Relaxed crystal structures

Fe3Pt (P63/mmc), relaxed in r2SCAN:
{"group": "P6_3/mmc", "cell": {"a": 5.216, "c": 4.498}, "sites": [["Pt", "2c", "1/3", "2/3", 0.25], ["Fe", "6h", 0.8314, 0.6628, 0.25]]}

Fe2Pt (P4/mmm), relaxed in r2SCAN:
{"group": "P4/mmm", "cell": {"a": 3.849, "c": 10.826}, "sites": [["Pt", "1a", 0, 0, 0], ["Pt", "1c", 0.5, 0.5, 0], ["Fe", "4i", 0, 0.5, 0.1718], ["Pt", "2g", 0, 0, 0.3371], ["Fe", "2h", 0.5, 0.5, 0.3458], ["Fe", "2e", 0, 0.5, 0.5]]}

Fe3Pt (P4/mmm), relaxed in r2SCAN:
{"group": "P4/mmm", "cell": {"a": 2.906, "c": 6.093}, "sites": [["Pt", "1a", 0, 0, 0], ["Fe", "2h", 0.5, 0.5, 0.272], ["Fe", "1b", 0, 0, 0.5]]}

Fe2Pt (I41/amd), relaxed in r2SCAN:
{"group": "I4_1/amd", "origin": 1, "cell": {"a": 3.714, "c": 23.274}, "sites": [["Pt", "8e", 0, 0, 0.0812], ["Fe", "8e", 0, 0, 0.2509], ["Fe", "8e", 0, 0, 0.4152]]}

Fe2Pt (Cmmm), relaxed in r2SCAN:
{"group": "Cmmm", "cell": {"a": 11.758, "b": 3.599, "c": 3.811}, "sites": [["Pt", "4g", 0.3389, 0, 0], ["Fe", "4h", 0.1698, 0, 0.5], ["Fe", "2c", 0.5, 0, 0.5], ["Fe", "2a", 0, 0, 0]]}

Fe3Pt (P4/mbm), relaxed in r2SCAN:
{"group": "P4/mbm", "cell": {"a": 5.18, "c": 3.909}, "sites": [["Pt", "2a", 0, 0, 0], ["Fe", "2d", 0, 0.5, 0], ["Fe", "4h", 0.2272, 0.7272, 0.5]]}
